Relaxed point defects in La3InTe6 (Pnnm)

Each is one defect in a periodic cell, named by the atoms that it adds and removes. Nearby atoms may have rearranged, and its site needn't be the most stable one. Unless it was free, the lattice is the bulk crystal's, which may come from another functional.

One interstitial In atom (In13La36Te72, charge +3), relaxed in r2SCAN:
121
Lattice="0 0 13.4718 15.6473 0 0 0 19.1841 0" pbc="T T T"
La 3.967 2.056 0.019
La 10.826 2.664 -0.001
La 11.664 17.106 0.021
In 15.639 19.171 0.835
Te 10.76 0.289 2.249
Te 5.051 4.222 2.237
La 15.066 4.232 2.198
Te 9.645 4.644 2.237
La 2.915 6.854 2.207
Te 6.186 7.539 2.225
La 11.836 7.458 2.248
Te 15.303 7.6 2.205
Te 0.288 11.538 2.202
La 3.694 11.665 2.212
Te 9.43 11.725 2.185
La 12.645 12.298 2.202
Te 5.966 14.462 2.243
La 0.52 14.918 2.197
Te 10.571 14.968 2.227
Te 4.846 18.848 2.244
In 7.802 19.159 2.238
Te 1.622 1.755 2.297
Te 14 17.41 2.302
In 7.985 9.595 3.171
Te 14.005 2.055 4.438
Te 1.793 4.87 4.445
In 15.618 9.573 4.443
Te 12.646 9.901 4.444
Te 13.809 14.267 4.45
Te 1.616 17.082 4.442
Te 7.494 1.934 4.485
La 3.961 2.046 4.501
La 10.823 2.664 4.499
La 7.283 5.201 4.476
Te 12.885 5.362 4.461
Te 2.952 9.248 4.455
Te 6.183 11.374 4.482
Te 2.713 13.773 4.45
La 8.385 13.909 4.478
La 4.799 16.45 4.494
La 11.66 17.09 4.508
Te 8.115 17.193 4.482
Te 9.448 7.728 4.574
In 15.638 19.164 5.325
Te 10.761 0.284 6.734
Te 5.057 4.173 6.734
La 15.08 4.223 6.687
Te 9.646 4.674 6.724
La 2.947 6.834 6.695
Te 6.156 7.36 6.713
La 11.912 7.528 6.698
Te 15.324 7.606 6.691
In 7.411 9.821 6.687
Te 0.284 11.542 6.692
La 3.683 11.669 6.689
Te 9.44 11.707 6.718
La 12.653 12.297 6.698
Te 5.969 14.436 6.722
La 0.516 14.924 6.689
Te 10.577 14.957 6.733
Te 4.847 18.849 6.735
In 7.801 19.145 6.726
Te 1.627 1.744 6.792
Te 13.996 17.408 6.791
Te 9.453 7.723 8.843
Te 14.008 2.054 8.932
Te 1.793 4.869 8.942
Te 12.888 5.362 8.917
Te 2.951 9.248 8.931
In 15.617 9.573 8.939
Te 12.646 9.9 8.946
Te 6.18 11.374 8.911
Te 2.711 13.773 8.927
Te 13.807 14.268 8.948
Te 1.615 17.082 8.936
Te 7.496 1.935 8.969
La 3.963 2.047 9.009
La 10.827 2.662 8.976
La 7.285 5.202 8.967
La 8.383 13.907 8.972
La 4.797 16.451 8.967
La 11.66 17.091 9.003
Te 8.115 17.191 8.968
In 15.644 19.168 9.824
In 7.979 9.602 10.213
La 11.837 7.457 11.148
Te 10.76 0.286 11.224
Te 5.053 4.222 11.23
La 15.064 4.23 11.179
Te 9.644 4.641 11.207
La 2.917 6.852 11.183
Te 6.188 7.544 11.181
Te 15.304 7.599 11.178
Te 0.285 11.537 11.183
La 3.692 11.665 11.165
Te 9.425 11.714 11.244
La 12.639 12.298 11.192
Te 5.964 14.464 11.201
La 0.519 14.918 11.182
Te 10.568 14.969 11.238
Te 4.845 18.848 11.226
In 7.802 19.156 11.21
Te 1.621 1.755 11.29
Te 14 17.407 11.281
Te 14.002 2.061 13.424
Te 1.786 4.882 13.43
Te 12.864 5.376 13.428
Te 9.523 7.753 13.44
In 7.116 9.042 13.437
Te 2.946 9.245 13.429
In 15.583 9.572 13.427
Te 12.645 9.881 13.433
Te 6.063 11.53 13.426
Te 2.703 13.769 13.424
Te 13.811 14.269 13.434
Te 1.612 17.083 13.426
Te 7.492 1.941 13.463
La 7.311 5.203 13.457
La 8.352 13.936 13.458
La 4.787 16.451 13.466
Te 8.107 17.207 13.46

One interstitial In atom (In13La36Te72, charge +1), relaxed in r2SCAN:
121
Lattice="0 0 13.4718 15.6473 0 0 0 19.1841 0" pbc="T T T"
Te 9.485 7.815 0.02
Te 6.21 11.328 0.013
In 0.023 19.164 0.799
Te 10.798 0.306 2.201
Te 5.122 4.14 2.201
La 15.117 4.159 2.208
Te 9.682 4.673 2.193
La 3.092 6.768 2.237
Te 6.26 7.432 2.199
La 11.819 7.441 2.241
La 3.876 11.699 2.233
Te 9.435 11.708 2.206
La 12.603 12.365 2.238
Te 6.008 14.465 2.196
La 0.572 14.976 2.208
Te 10.569 14.995 2.199
Te 4.887 18.836 2.203
In 7.84 19.164 2.197
Te 1.677 1.724 2.262
Te 14.016 17.418 2.263
Te 15.347 7.407 2.433
Te 0.349 11.727 2.429
In 7.849 9.568 3.025
Te 7.533 1.945 4.447
Te 14.027 2.036 4.426
La 7.315 5.279 4.44
Te 2.953 9.253 4.429
Te 12.735 9.889 4.433
La 8.376 13.858 4.444
Te 1.662 17.103 4.429
Te 8.154 17.194 4.441
La 4.015 2.045 4.484
La 10.838 2.684 4.457
Te 1.89 4.805 4.466
Te 12.901 5.334 4.464
Te 9.483 7.812 4.521
Te 6.21 11.324 4.515
Te 2.785 13.8 4.46
Te 13.802 14.339 4.464
La 4.849 16.454 4.452
La 11.673 17.1 4.482
In 0.02 9.575 4.555
In 0.022 19.164 5.31
Te 10.799 0.298 6.698
Te 5.117 4.17 6.691
La 15.123 4.208 6.67
Te 9.675 4.677 6.684
La 3.043 6.828 6.692
Te 6.22 7.47 6.661
La 11.819 7.478 6.719
Te 15.356 7.551 6.68
Te 0.333 11.594 6.685
La 3.872 11.66 6.715
Te 9.474 11.677 6.673
La 12.648 12.323 6.692
Te 6.012 14.463 6.681
La 0.568 14.937 6.669
Te 10.574 14.978 6.689
Te 4.885 18.837 6.698
In 7.84 19.163 6.687
Te 1.658 1.728 6.77
Te 14.031 17.416 6.771
In 7.848 9.571 7.494
In 0.018 9.572 8.811
Te 7.536 1.947 8.934
Te 14.028 2.033 8.884
La 10.837 2.683 8.938
Te 1.888 4.809 8.897
La 7.318 5.29 8.908
Te 12.903 5.332 8.906
Te 2.788 13.808 8.909
La 8.371 13.857 8.91
Te 13.803 14.336 8.898
La 4.848 16.453 8.937
Te 1.658 17.104 8.893
Te 8.152 17.196 8.93
La 4.021 2.047 8.958
Te 9.486 7.821 8.997
Te 2.951 9.252 8.952
Te 12.735 9.888 8.953
Te 6.206 11.319 8.996
La 11.669 17.101 8.964
In 0.02 19.164 9.781
Te 15.339 7.411 10.937
Te 0.349 11.727 10.935
La 15.118 4.158 11.13
La 3.097 6.773 11.145
Te 6.261 7.442 11.133
Te 9.431 11.703 11.136
La 12.593 12.366 11.143
La 0.567 14.979 11.129
Te 10.797 0.306 11.191
Te 5.124 4.143 11.183
Te 9.685 4.675 11.17
La 11.824 7.44 11.193
La 3.87 11.697 11.189
Te 6.005 14.466 11.17
Te 10.567 14.997 11.181
Te 4.888 18.836 11.193
In 7.841 19.165 11.177
Te 1.675 1.717 11.258
Te 14.014 17.424 11.262
In 7.85 9.569 11.987
Te 7.542 1.946 13.426
Te 14.031 2.045 13.393
La 10.852 2.704 13.432
Te 1.834 4.871 13.412
La 7.315 5.279 13.408
Te 12.945 5.368 13.42
In 0.544 8.352 13.421
Te 3.285 9.119 13.425
Te 12.406 10.017 13.425
In 15.151 10.776 13.416
Te 2.744 13.77 13.421
La 8.376 13.859 13.411
Te 13.857 14.267 13.415
La 4.838 16.438 13.43
Te 1.658 17.093 13.398
Te 8.147 17.195 13.421
La 4.025 2.039 13.455
La 11.664 17.107 13.46

Te in place of one La atom (In12La35Te73, charge +1), relaxed in r2SCAN:
120
Lattice="0 0 13.4718 15.6473 0 0 0 19.1841 0" pbc="T T T"
Te 7.649 1.968 0.01
Te 13.812 2.16 0
Te 10.136 3.341 0.001
Te 6.314 11.236 0.02
Te 2.812 13.76 0
Te 1.716 17.061 -0.001
In 7.915 9.499 2.104
Te 4.991 4.14 2.205
La 15.016 4.222 2.21
La 2.923 6.825 2.242
La 11.933 7.647 2.209
Te 15.33 7.622 2.219
La 3.853 11.629 2.238
Te 6.048 14.41 2.241
La 0.611 14.925 2.237
Te 10.638 14.99 2.238
Te 14.161 17.53 2.247
Te 4.954 18.891 2.196
Te 10.829 0.24 2.29
Te 1.485 1.601 2.264
Te 6.085 7.408 2.255
Te 0.359 11.556 2.251
Te 9.533 11.748 2.284
La 12.725 12.368 2.255
In 7.958 19.078 2.294
Te 9.633 5.219 2.411
Te 9.418 7.669 4.287
Te 7.506 1.967 4.448
La 10.777 2.707 4.397
Te 6.274 11.264 4.444
In 15.575 19.126 4.448
La 3.85 2.009 4.47
Te 13.927 2.169 4.506
Te 1.771 4.84 4.472
La 7.113 5.22 4.511
Te 12.872 5.419 4.469
Te 2.967 9.246 4.493
In 0.006 9.58 4.486
Te 12.673 9.93 4.504
Te 2.812 13.765 4.471
La 8.424 13.856 4.512
Te 13.893 14.334 4.497
La 4.914 16.452 4.475
Te 1.743 17.024 4.489
La 11.749 17.114 4.478
Te 8.162 17.17 4.543
In 7.861 0.053 6.736
Te 10.801 0.373 6.727
Te 1.493 1.603 6.733
Te 4.943 4.128 6.727
La 15.074 4.257 6.733
Te 9.59 4.656 6.719
La 2.922 6.833 6.734
Te 6.159 7.389 6.732
La 11.749 7.437 6.738
Te 15.289 7.621 6.73
In 7.311 9.896 6.73
Te 0.345 11.555 6.73
Te 9.521 11.601 6.731
La 3.843 11.698 6.733
La 12.714 12.33 6.72
Te 6.015 14.429 6.738
La 0.619 14.911 6.736
Te 10.639 14.946 6.738
Te 14.152 17.528 6.725
Te 4.9 18.868 6.734
La 7.12 5.217 8.934
Te 8.163 17.171 8.923
In 15.601 19.141 8.917
La 3.858 2.013 8.99
Te 7.506 1.97 9.024
Te 13.931 2.167 8.968
Te 1.773 4.839 8.99
Te 12.884 5.417 8.986
Te 2.97 9.249 8.974
In 0.012 9.587 8.965
Te 12.678 9.94 8.953
Te 6.27 11.26 9.024
Te 2.814 13.768 9
La 8.425 13.848 8.961
Te 13.885 14.331 8.966
La 4.914 16.454 8.99
Te 1.747 17.023 8.984
La 11.742 17.128 8.985
La 10.776 2.71 9.055
Te 9.438 7.656 9.186
Te 9.631 5.249 11.013
Te 10.822 0.259 11.18
Te 1.486 1.608 11.189
La 2.934 6.819 11.223
Te 6.099 7.407 11.183
Te 15.335 7.624 11.232
La 11.941 7.657 11.249
Te 0.354 11.561 11.209
La 3.861 11.641 11.232
Te 9.537 11.734 11.184
La 12.718 12.371 11.21
Te 6.045 14.417 11.222
La 0.608 14.929 11.229
Te 10.638 14.997 11.215
Te 14.162 17.544 11.199
In 7.955 19.076 11.181
Te 5.002 4.138 11.256
La 15.017 4.226 11.26
Te 4.958 18.891 11.271
In 7.796 9.589 11.493
In 15.594 0.056 13.419
La 3.751 2.035 13.464
Te 1.751 4.84 13.47
La 7.259 5.35 13.46
Te 12.764 5.454 13.461
Te 9.376 8 13.461
Te 2.99 9.24 13.465
In 0.053 9.616 13.46
Te 12.734 10.002 13.466
La 8.443 13.856 13.463
Te 13.876 14.351 13.465
La 4.89 16.437 13.468
Te 8.178 17.166 13.467
La 11.756 17.179 13.465

Te in place of one La atom (In12La35Te73, charge -1), relaxed in r2SCAN:
120
Lattice="0 0 13.4718 15.6473 0 0 0 19.1841 0" pbc="T T T"
Te 7.349 1.957 0.043
Te 1.773 4.872 0.039
Te 12.935 5.48 0.032
Te 9.329 7.974 0.009
Te 2.959 9.264 0.038
In 15.641 9.584 0.031
Te 12.671 9.904 0.049
Te 6.286 11.251 -0.001
La 8.381 13.884 0.038
La 4.83 16.449 0.026
Te 1.635 17.071 0.045
La 11.632 17.149 0.043
Te 8.098 17.191 0.029
La 7.335 5.265 0.058
Te 2.773 13.754 0.06
Te 13.851 14.28 0.059
Te 14.148 1.975 0.259
In 7.777 9.605 2.02
In 7.885 0.051 2.246
Te 1.582 1.734 2.174
Te 14.016 17.386 2.221
Te 10.791 0.272 2.272
Te 5.034 4.183 2.272
La 15.088 4.293 2.339
Te 9.623 4.763 2.284
La 2.944 6.854 2.275
Te 6.118 7.403 2.276
La 11.626 7.5 2.315
Te 15.265 7.611 2.264
Te 0.329 11.545 2.291
La 3.918 11.642 2.29
Te 9.486 11.769 2.302
La 12.673 12.305 2.295
Te 5.996 14.438 2.281
La 0.568 14.886 2.306
Te 10.589 14.987 2.278
Te 4.859 18.83 2.277
In 15.609 19.165 3.704
La 10.791 2.733 4.393
Te 7.484 1.967 4.524
La 3.982 2.053 4.465
Te 1.795 4.878 4.542
La 7.306 5.32 4.513
Te 12.862 5.417 4.536
Te 9.323 7.974 4.536
Te 2.94 9.258 4.524
In 15.619 9.595 4.535
Te 12.656 9.905 4.544
Te 6.287 11.23 4.516
Te 2.773 13.752 4.544
La 8.363 13.89 4.533
Te 13.846 14.273 4.541
La 4.819 16.445 4.509
Te 1.626 17.073 4.548
Te 8.093 17.207 4.52
La 11.619 17.158 4.481
Te 14.002 2.102 4.558
In 7.864 9.571 6.585
Te 1.638 1.784 6.678
Te 5.045 4.181 6.732
Te 14.015 17.394 6.678
In 7.851 0.004 6.769
Te 10.78 0.37 6.767
La 15.052 4.273 6.796
Te 9.664 4.702 6.775
La 2.945 6.856 6.783
Te 6.112 7.424 6.763
La 11.708 7.503 6.774
Te 15.301 7.621 6.77
Te 0.33 11.55 6.788
La 3.915 11.643 6.77
Te 9.494 11.803 6.789
La 12.675 12.327 6.781
Te 5.998 14.446 6.778
La 0.569 14.887 6.79
Te 10.587 15.016 6.764
Te 4.867 18.84 6.757
In 0.02 19.167 8.088
La 4.026 2.065 8.949
Te 7.523 1.984 9.017
Te 14.027 2.05 9.007
Te 1.77 4.884 9.033
La 7.259 5.311 8.981
Te 12.875 5.444 9.036
Te 9.308 7.979 8.97
Te 2.969 9.263 9.026
In 0.004 9.577 9.022
Te 12.677 9.926 9.015
Te 6.285 11.262 9.005
Te 2.772 13.762 9.032
La 8.381 13.906 9.03
Te 13.845 14.293 9.036
La 4.816 16.443 8.997
Te 1.621 17.077 9.033
La 11.649 17.14 8.96
Te 8.128 17.244 9.044
La 10.868 2.771 9.106
In 7.745 9.622 11.046
Te 1.64 1.814 11.128
Te 10.726 0.276 11.25
Te 5.053 4.176 11.236
Te 9.623 4.898 11.222
La 11.701 7.609 11.229
Te 13.996 17.391 11.199
Te 4.812 18.821 11.227
In 7.76 0.074 11.32
La 14.991 4.215 11.282
La 2.948 6.843 11.27
Te 6.129 7.382 11.278
Te 15.305 7.617 11.26
Te 0.329 11.554 11.269
La 3.893 11.656 11.258
Te 9.5 11.769 11.268
La 12.68 12.322 11.278
Te 5.992 14.448 11.262
La 0.57 14.888 11.284
Te 10.601 15.011 11.254
Te 11.723 2.986 12.474
In 0.087 19.145 12.482
La 3.986 2.058 13.466

Te in place of one La atom (In12La35Te73, charge -3), relaxed in r2SCAN:
120
Lattice="0 0 13.4718 15.6473 0 0 0 19.1841 0" pbc="T T T"
Te 13.894 2.143 0.006
Te 1.827 4.891 0.021
La 7.59 5.092 0.031
Te 2.995 9.261 0.021
In 0.047 9.61 0.009
Te 2.755 13.797 0.019
Te 13.839 14.31 0.004
Te 13.045 5.641 0.073
Te 9.525 7.877 0.069
Te 6.221 11.305 0.05
Te 10.352 3.157 1.153
In 7.831 19.163 2.119
Te 1.603 1.757 2.19
Te 5.106 4.157 2.201
La 15.045 4.261 2.242
Te 6.207 7.418 2.184
Te 9.457 11.673 2.215
Te 5.984 14.445 2.201
Te 10.584 14.929 2.175
Te 14.017 17.415 2.161
Te 4.823 18.805 2.218
Te 10.743 -0.002 2.262
La 3.038 6.834 2.264
La 11.975 7.73 2.292
Te 15.404 7.667 2.29
Te 0.345 11.589 2.263
La 3.866 11.674 2.273
La 12.662 12.336 2.259
La 0.567 14.935 2.25
Te 9.716 5.392 2.595
In 7.775 9.573 2.946
In 15.595 0.006 3.681
La 10.765 2.717 4.215
Te 7.494 1.98 4.396
La 3.986 2.055 4.422
La 8.372 13.859 4.441
La 4.803 16.438 4.443
La 11.646 17.043 4.445
Te 8.062 17.163 4.44
Te 13.983 2.114 4.515
Te 1.827 4.896 4.497
Te 12.943 5.444 4.502
Te 3.017 9.263 4.516
In 0.068 9.604 4.522
Te 6.215 11.331 4.545
Te 2.748 13.773 4.514
Te 13.85 14.276 4.508
Te 1.615 17.092 4.506
La 7.201 5.329 4.57
Te 9.423 7.925 4.612
Te 12.731 9.976 4.56
In 7.857 0.006 6.644
Te 10.775 0.307 6.649
Te 1.622 1.752 6.65
Te 5.028 4.176 6.718
La 15.093 4.268 6.75
Te 9.665 4.665 6.694
Te 9.454 11.7 6.692
Te 5.983 14.423 6.689
La 0.563 14.917 6.747
Te 10.57 14.963 6.708
Te 14.021 17.422 6.658
Te 4.869 18.845 6.672
La 2.989 6.856 6.769
Te 6.164 7.488 6.777
La 11.803 7.467 6.786
Te 15.346 7.632 6.759
Te 0.342 11.563 6.77
La 3.868 11.656 6.775
La 12.647 12.335 6.778
In 7.861 9.573 7.535
In 15.636 0.002 8.172
Te 7.48 1.926 8.908
La 3.982 2.047 8.93
La 8.368 13.856 8.938
La 4.818 16.437 8.913
La 11.635 17.15 8.931
Te 8.094 17.165 8.895
Te 14.009 2.106 8.987
La 10.803 2.69 9.001
Te 1.809 4.899 9.007
La 7.325 5.272 8.983
Te 12.919 5.393 9.005
Te 3.001 9.261 9.016
In 0.023 9.583 9.018
Te 12.695 9.923 9
Te 2.749 13.776 9.002
Te 13.851 14.307 8.99
Te 1.632 17.077 8.973
Te 9.445 7.824 9.052
Te 6.22 11.323 9.055
Te 1.612 1.74 11.098
Te 9.689 4.714 11.106
Te 14.034 17.465 11.133
Te 4.822 18.788 11.13
Te 10.746 0.249 11.166
Te 5.094 4.141 11.196
Te 15.368 7.646 11.236
Te 0.339 11.591 11.243
Te 9.459 11.683 11.179
La 12.654 12.339 11.227
Te 5.978 14.44 11.179
La 0.557 14.944 11.243
Te 10.58 14.964 11.153
In 7.858 19.145 11.16
La 15.058 4.255 11.298
La 3.047 6.825 11.252
Te 6.248 7.356 11.31
La 11.828 7.478 11.285
La 3.857 11.668 11.261
In 7.855 9.532 11.97
In 15.583 0.101 12.724
Te 7.185 1.813 13.36
La 3.907 2.033 13.4
La 8.372 13.837 13.418
La 4.811 16.462 13.412
Te 8.074 17.103 13.387
La 11.635 17.136 13.388
Te 12.738 9.994 13.463
Te 1.609 17.128 13.47

Te in place of one In atom (In11La36Te73, charge +3), relaxed in r2SCAN:
120
Lattice="0 0 13.4718 15.6473 0 0 0 19.1841 0" pbc="T T T"
Te -0.001 -0.001 0.022
Te 7.398 1.946 0.001
La 10.575 2.662 0.002
Te 12.903 5.325 -0.001
Te 2.96 9.294 -0.001
La 8.433 13.87 0.002
Te 1.837 16.754 0.005
La 11.741 17.089 0.001
Te 1.439 1.634 2.171
Te 9.601 4.742 2.235
La 2.93 6.863 2.243
Te 6.098 7.411 2.233
In 7.802 9.605 2.239
Te 9.546 11.768 2.24
La 12.711 12.318 2.24
Te 6.044 14.446 2.237
Te 14.215 17.547 2.175
Te 10.809 0.322 2.251
Te 4.998 4.159 2.259
La 15.083 4.349 2.298
La 11.684 7.554 2.276
Te 15.288 7.642 2.254
Te 0.35 11.539 2.257
La 3.958 11.632 2.276
La 0.569 14.831 2.302
Te 10.65 15.022 2.255
Te 4.839 18.861 2.252
In 7.823 19.182 2.272
La 3.95 2.026 4.493
Te 7.486 1.965 4.491
Te 13.935 2.174 4.471
La 10.759 2.754 4.495
Te 1.813 4.783 4.484
La 7.228 5.313 4.488
Te 12.815 5.438 4.491
Te 9.31 7.973 4.485
Te 2.964 9.246 4.494
In 15.645 9.591 4.513
Te 12.682 9.939 4.496
Te 6.34 11.216 4.483
Te 2.827 13.746 4.492
La 8.42 13.875 4.49
Te 13.836 14.397 4.484
La 4.882 16.43 4.492
Te 1.712 17.012 4.479
Te 8.161 17.219 4.487
La 11.689 17.152 4.501
In 15.64 19.18 4.719
In 7.825 0.001 6.734
Te 10.788 0.343 6.734
Te 1.507 1.653 6.745
Te 5.021 4.134 6.732
La 15.03 4.293 6.729
Te 9.604 4.751 6.737
La 2.943 6.829 6.731
Te 6.097 7.405 6.731
La 11.7 7.562 6.732
Te 15.315 7.613 6.73
In 7.824 9.591 6.725
Te 0.333 11.572 6.735
La 3.947 11.625 6.731
Te 9.548 11.78 6.738
La 12.705 12.355 6.732
Te 6.045 14.436 6.735
La 0.619 14.892 6.734
Te 10.627 15.05 6.737
Te 14.141 17.53 6.744
Te 4.86 18.842 6.734
In 0.008 0.003 8.836
La 3.96 2.033 8.976
Te 7.488 1.967 8.983
Te 13.936 2.178 8.986
La 10.765 2.751 8.977
Te 1.813 4.791 8.979
La 7.226 5.315 8.979
Te 12.82 5.439 8.971
Te 9.312 7.971 8.982
Te 2.967 9.245 8.968
In 0.004 9.594 8.951
Te 12.685 9.938 8.967
Te 6.341 11.211 8.976
Te 2.833 13.749 8.974
La 8.42 13.872 8.982
Te 13.835 14.396 8.981
La 4.892 16.437 8.974
Te 1.72 17.006 8.991
Te 8.166 17.219 8.977
La 11.696 17.156 8.981
In 7.824 0.002 11.199
Te 10.807 0.323 11.222
Te 5 4.163 11.213
La 15.083 4.352 11.163
Te 9.608 4.738 11.23
La 2.939 6.865 11.223
Te 6.102 7.419 11.232
La 11.693 7.553 11.19
Te 15.301 7.644 11.207
In 7.849 9.579 11.219
Te 0.363 11.544 11.211
La 3.966 11.631 11.187
Te 9.549 11.775 11.237
La 12.718 12.32 11.221
Te 6.045 14.446 11.233
La 0.565 14.837 11.167
Te 10.649 15.024 11.212
Te 4.836 18.862 11.22
Te 1.432 1.634 11.294
Te 14.211 17.556 11.302
La 3.906 2.093 13.468
Te 13.811 2.43 13.466
Te 1.768 4.891 13.466
La 7.213 5.314 13.467
Te 9.34 7.941 13.469
In 0 9.592 13.465
Te 12.689 9.891 13.465
Te 6.308 11.244 13.468
Te 2.748 13.859 13.465
Te 13.883 14.29 13.47
La 5.074 16.524 13.47
Te 8.254 17.238 13.469

Te in place of one In atom (In11La36Te73, charge +2, atomic moments summing to 0.6 μB), relaxed in r2SCAN:
120
Lattice="0 0 13.4718 15.6473 0 0 0 19.1841 0" pbc="T T T"
Te 0.001 0 0.028
Te 7.431 1.957 0
La 10.637 2.739 0
La 8.448 13.868 0.002
Te 1.844 16.857 0.005
La 11.728 17.114 0
Te 10.795 0.336 2.245
Te 1.437 1.633 2.175
Te 9.578 4.76 2.244
La 2.915 6.846 2.245
Te 6.088 7.41 2.24
In 7.807 9.603 2.226
Te 9.558 11.771 2.246
La 12.728 12.337 2.243
Te 6.069 14.424 2.248
Te 14.213 17.549 2.179
Te 4.854 18.846 2.245
In 7.824 -0.001 2.257
Te 4.992 4.151 2.253
La 15.028 4.34 2.253
La 11.687 7.571 2.259
Te 15.283 7.641 2.252
Te 0.359 11.543 2.253
La 3.956 11.615 2.257
La 0.623 14.844 2.258
Te 10.656 15.033 2.253
La 3.944 2.024 4.493
Te 7.479 1.963 4.493
Te 13.924 2.174 4.463
La 10.751 2.758 4.49
Te 1.776 4.777 4.472
La 7.216 5.31 4.489
Te 12.81 5.442 4.486
Te 9.299 7.974 4.492
Te 2.96 9.235 4.5
In -0.001 9.593 4.505
Te 12.687 9.949 4.499
Te 6.349 11.215 4.489
Te 2.838 13.743 4.489
La 8.438 13.871 4.498
Te 13.873 14.403 4.474
La 4.898 16.427 4.488
Te 1.724 17.011 4.473
Te 8.171 17.219 4.489
La 11.706 17.161 4.498
In 15.643 19.182 4.692
In 7.825 0 6.734
Te 10.79 0.35 6.734
Te 1.503 1.647 6.744
Te 4.999 4.129 6.736
La 15.016 4.286 6.726
Te 9.592 4.754 6.735
La 2.922 6.814 6.732
Te 6.085 7.404 6.728
La 11.697 7.564 6.732
Te 15.305 7.611 6.728
In 7.824 9.592 6.718
Te 0.343 11.574 6.734
La 3.954 11.621 6.734
Te 9.564 11.779 6.741
La 12.725 12.368 6.733
Te 6.057 14.43 6.735
La 0.632 14.898 6.732
Te 10.65 15.055 6.736
Te 14.146 17.538 6.746
Te 4.858 18.836 6.736
In 0.007 0.004 8.885
La 3.942 2.024 8.978
Te 7.477 1.966 8.981
Te 13.922 2.18 8.988
La 10.749 2.757 8.984
Te 1.773 4.783 8.988
La 7.209 5.314 8.975
Te 12.81 5.443 8.977
Te 9.3 7.971 8.971
Te 2.96 9.236 8.967
In 0.001 9.592 8.959
Te 12.688 9.948 8.964
Te 6.351 11.213 8.969
Te 2.838 13.742 8.978
La 8.436 13.872 8.98
Te 13.874 14.404 8.99
La 4.901 16.426 8.981
Te 1.728 17.005 8.992
Te 8.174 17.221 8.976
La 11.708 17.163 8.981
In 7.824 0 11.212
Te 10.793 0.336 11.226
Te 4.991 4.152 11.219
La 15.026 4.337 11.207
Te 9.58 4.761 11.22
La 2.92 6.847 11.221
Te 6.092 7.417 11.223
La 11.69 7.572 11.208
Te 15.289 7.642 11.211
In 7.846 9.581 11.216
Te 0.363 11.544 11.212
La 3.965 11.614 11.205
Te 9.562 11.774 11.229
La 12.732 12.337 11.219
Te 6.071 14.424 11.225
La 0.622 14.85 11.21
Te 10.657 15.034 11.215
Te 4.852 18.847 11.226
Te 1.434 1.632 11.294
Te 14.212 17.56 11.297
La 3.92 2.069 13.469
Te 13.806 2.328 13.469
Te 1.752 4.866 13.466
La 7.2 5.316 13.466
Te 12.833 5.442 13.467
Te 9.311 7.961 13.468
Te 2.963 9.257 13.469
In 0.001 9.592 13.467
Te 12.687 9.927 13.468
Te 6.337 11.223 13.468
Te 2.818 13.743 13.466
Te 13.896 14.316 13.468
La 5.011 16.446 13.469
Te 8.217 17.227 13.468

La in place of one Te atom (In12La37Te71, charge +1), loosely relaxed in r2SCAN:
120
Lattice="0 0 13.4718 15.6473 0 0 0 19.1841 0" pbc="T T T"
Te 1.762 4.867 0.047
Te 12.863 5.473 0.023
Te 2.981 9.248 0.033
In 0.032 9.629 0.043
Te 12.72 9.964 0.039
Te 2.815 13.8 0.017
Te 13.853 14.354 0.038
Te 1.75 17.055 0.046
La 3.497 1.923 0.113
Te 14.055 2.223 0.055
La 8.41 13.847 0.066
La 4.96 16.525 0.087
La 11.646 17.126 0.074
La 10.995 2.732 0.178
La 7.19 5.485 0.163
Te 8.205 17.146 0.243
In 7.842 9.609 1.489
In 7.85 1.371 1.801
Te 5.033 4.112 2.219
La 3.867 11.668 2.236
Te 4.98 19.011 2.223
Te 10.798 0.394 2.339
La 15.073 4.32 2.331
Te 9.554 4.66 2.295
La 2.98 6.849 2.286
La 11.815 7.581 2.267
Te 15.341 7.652 2.283
Te 0.352 11.58 2.281
Te 9.509 11.683 2.309
La 12.706 12.349 2.28
Te 6.013 14.418 2.294
La 0.615 14.925 2.276
Te 10.649 14.958 2.313
Te 14.115 17.547 2.281
Te 1.406 1.64 2.415
Te 6.152 7.56 2.396
Te 6.226 11.346 4.441
Te 8.204 17.149 4.382
La 3.892 2.049 4.521
Te 1.814 4.874 4.548
Te 12.839 5.449 4.524
Te 9.441 7.811 4.453
Te 2.964 9.257 4.516
In 0.015 9.601 4.529
Te 12.707 9.931 4.514
Te 2.814 13.796 4.503
Te 13.881 14.359 4.518
La 4.969 16.514 4.478
Te 1.743 17.051 4.523
La 11.673 17.117 4.525
In 15.553 19.143 4.502
Te 7.47 2.044 4.58
Te 13.917 2.214 4.593
La 10.764 2.741 4.588
La 7.216 5.327 4.596
La 8.416 13.849 4.563
In 7.814 9.578 5.933
In 7.838 18.992 6.517
La 3.861 11.665 6.723
La 12.722 12.325 6.746
Te 10.745 0.298 6.806
Te 1.506 1.65 6.78
Te 4.971 4.203 6.813
La 15.064 4.314 6.806
Te 9.651 4.772 6.819
La 2.974 6.884 6.775
Te 6.182 7.498 6.836
La 11.777 7.553 6.764
Te 15.318 7.635 6.789
Te 0.354 11.573 6.764
Te 9.524 11.612 6.78
Te 5.981 14.416 6.757
La 0.61 14.926 6.754
Te 10.69 14.913 6.754
Te 14.123 17.548 6.763
Te 4.897 18.856 6.788
Te 8.235 16.921 8.686
Te 7.495 1.979 8.757
In -0.002 0.033 8.869
Te 6.213 11.292 8.942
La 3.858 2.044 9.035
Te 13.894 2.19 9.012
Te 1.829 4.876 9.049
La 7.219 5.276 9.013
Te 2.965 9.263 9.025
In 0.02 9.618 9.018
Te 12.703 9.958 9.009
La 8.426 13.723 9.007
Te 2.789 13.769 9.008
Te 13.875 14.345 9.015
La 4.869 16.407 9.002
Te 1.708 17.03 9.026
La 11.732 17.051 9.009
La 10.729 2.72 9.054
Te 12.804 5.444 9.074
Te 9.456 7.749 9.061
In 7.831 9.564 10.472
In 7.946 18.165 11.092
Te 1.411 1.635 11.184
La 15.061 4.31 11.246
La 3.869 11.672 11.233
La 2.958 6.87 11.278
Te 6.142 7.459 11.273
La 11.868 7.659 11.26
Te 15.345 7.655 11.264
Te 0.34 11.587 11.262
Te 9.507 11.641 11.315
La 12.688 12.361 11.254
Te 6.043 14.487 11.268
La 0.585 14.936 11.275
Te 10.612 14.984 11.266
Te 14.066 17.563 11.261
Te 4.821 18.928 11.316
Te 10.698 0.437 11.408
Te 5.059 4.018 11.457
Te 9.393 4.471 11.459
La 7.457 1.812 11.849
Te 6.228 11.328 13.418
Te 9.464 7.839 13.455
In 15.449 19.023 13.457
